Relaxed structures from a DFT study of AsH3 adsorbed on hydroxylated rutile SnO2(110), with 4.7 terminal OH and 4.7 bridging OH per nm²

They can include metastable forms and reference structures, such as a clean host or a free molecule. Learned potentials proposed many of the starting structures, and made any amorphous part.

A slab (H24O108Sn48), relaxed in r2SCAN+rVV10 with the first 90 atoms held:
180
Lattice="11.7086 0 0 4.0184 10.9974 0 0 0 32" pbc="T T F"
H 0.828 0.143 5.003
H 3.453 1.976 5.006
H 6.062 3.806 5
H 8.692 5.643 5.003
H 11.317 7.475 5.007
H 13.927 9.304 5.001
O 2.922 1.295 5.444
O 5.537 3.125 5.444
O 8.164 4.962 5.444
O 10.786 6.794 5.445
O 13.402 8.622 5.445
O 4.319 10.459 5.444
H 6.565 1.755 5.693
H 9.187 3.588 5.692
H 11.807 5.422 5.694
H 2.718 7.256 5.695
H 5.341 9.089 5.694
H 7.963 10.921 5.693
O 7.095 1.01 6.107
O 9.716 2.843 6.107
O 12.337 4.676 6.109
O 3.249 6.51 6.108
O 5.871 8.343 6.108
O 8.492 10.176 6.108
O 9.669 0.12 7.24
O 12.29 1.953 7.241
O 3.202 3.786 7.242
O 5.824 5.619 7.24
O 8.445 7.452 7.241
O 11.066 9.284 7.242
Sn 2.659 1.777 7.392
Sn 5.279 3.61 7.392
Sn 7.901 5.443 7.391
Sn 10.522 7.275 7.392
Sn 13.143 9.109 7.392
Sn 4.056 10.942 7.392
Sn 8.5 1.793 7.465
Sn 11.122 3.626 7.466
Sn 2.034 5.459 7.466
Sn 4.655 7.292 7.465
Sn 7.277 9.125 7.465
Sn 9.898 10.958 7.466
O 4.719 1.633 7.638
O 7.339 3.466 7.635
O 9.961 5.299 7.638
O 12.582 7.132 7.638
O 3.494 8.965 7.635
O 6.116 10.798 7.637
O 7.262 0.776 8.745
O 9.883 2.609 8.745
O 12.504 4.442 8.746
O 3.417 6.274 8.745
O 6.038 8.107 8.745
O 8.659 9.94 8.746
O 11.658 0.071 9.449
O 2.571 1.904 9.449
O 5.192 3.738 9.449
O 7.813 5.571 9.449
O 10.434 7.403 9.45
O 13.056 9.236 9.45
Sn 1.314 0.911 10.747
O 5.114 1.058 10.712
Sn 3.936 2.744 10.747
O 7.735 2.891 10.712
Sn 6.556 4.577 10.747
O 10.356 4.724 10.713
Sn 9.178 6.41 10.747
O 12.977 6.557 10.713
Sn 11.799 8.243 10.747
O 3.89 8.39 10.713
Sn 14.42 10.076 10.748
O 6.511 10.223 10.714
Sn 7.173 0.904 10.802
Sn 9.794 2.737 10.802
Sn 12.415 4.57 10.802
Sn 3.328 6.403 10.802
Sn 5.949 8.236 10.802
Sn 8.57 10.069 10.803
O 9.226 0.759 10.857
O 11.847 2.592 10.857
O 2.76 4.425 10.857
O 5.381 6.258 10.858
O 8.002 8.091 10.858
O 10.623 9.924 10.857
O 2.657 1.782 12.054
O 5.278 3.615 12.054
O 7.899 5.448 12.054
O 10.52 7.28 12.055
O 13.141 9.114 12.055
O 4.054 10.947 12.054
O 7.12 0.975 12.847
O 9.745 2.811 12.847
O 12.364 4.641 12.847
O 3.28 6.476 12.847
O 5.901 8.307 12.85
O 8.52 10.139 12.851
O 9.644 0.166 14.041
O 12.262 1.998 14.042
O 3.175 3.828 14.046
O 5.798 5.664 14.047
O 8.418 7.496 14.047
O 11.038 9.329 14.046
Sn 11.696 0.019 14.101
Sn 8.467 1.845 14.145
Sn 2.607 1.85 14.1
Sn 5.228 3.687 14.101
Sn 7.85 5.518 14.099
Sn 13.709 5.511 14.149
Sn 10.471 7.35 14.099
Sn 13.091 9.186 14.099
Sn 5.842 0.012 14.159
O 4.668 1.7 14.19
O 7.287 3.53 14.194
Sn 11.087 3.678 14.156
O 9.909 5.362 14.187
O 12.531 7.199 14.191
Sn 4.623 7.347 14.159
O 3.441 9.031 14.188
Sn 7.242 9.176 14.162
O 6.063 10.862 14.19
O 7.224 0.847 15.445
O 12.453 4.516 15.45
O 3.367 6.34 15.445
O 9.825 2.682 15.453
O 5.986 8.187 15.461
O 8.601 10.023 15.461
O 11.61 0.15 16.158
O 2.516 1.968 16.155
O 5.141 3.815 16.162
O 7.767 5.639 16.157
O 10.383 7.472 16.152
O 13.001 9.322 16.155
O 5.09 1.144 17.236
O 3.828 8.443 17.229
O 7.682 2.949 17.299
O 10.302 4.789 17.261
O 12.928 6.619 17.258
O 6.465 10.284 17.298
Sn 3.897 2.786 17.429
Sn 6.525 4.629 17.433
Sn 9.142 6.468 17.438
Sn 11.767 8.288 17.427
Sn 14.394 10.12 17.433
Sn 1.28 0.957 17.453
Sn 7.127 0.965 17.495
Sn 9.747 2.813 17.507
Sn 12.364 4.643 17.506
Sn 3.279 6.471 17.498
Sn 5.895 8.309 17.528
Sn 8.517 10.146 17.525
O 10.598 9.955 17.642
O 9.204 0.803 17.693
O 11.82 2.634 17.659
O 2.733 4.464 17.656
O 5.353 6.294 17.653
O 7.972 8.136 17.658
O 2.695 1.739 18.792
O 5.29 3.598 18.804
O 7.924 5.415 18.794
O 10.556 7.242 18.79
O 13.166 9.079 18.795
O 4.082 10.893 18.797
H 3.232 0.974 19.195
H 8.461 4.68 19.212
H 11.086 6.494 19.201
H 13.696 8.331 19.205
H 4.61 10.126 19.203
H 5.778 2.903 19.298
O 3.017 6.961 19.447
O 8.239 10.671 19.447
O 6.787 1.277 19.474
O 9.541 3.335 19.459
O 12.106 5.126 19.454
O 5.51 8.754 19.451
H 5.052 0.068 19.759
H 4.922 8.079 19.823
H 11.558 4.452 19.882
H 2.501 6.277 19.896
H 7.377 0.778 20.047
H 9.093 2.648 19.965
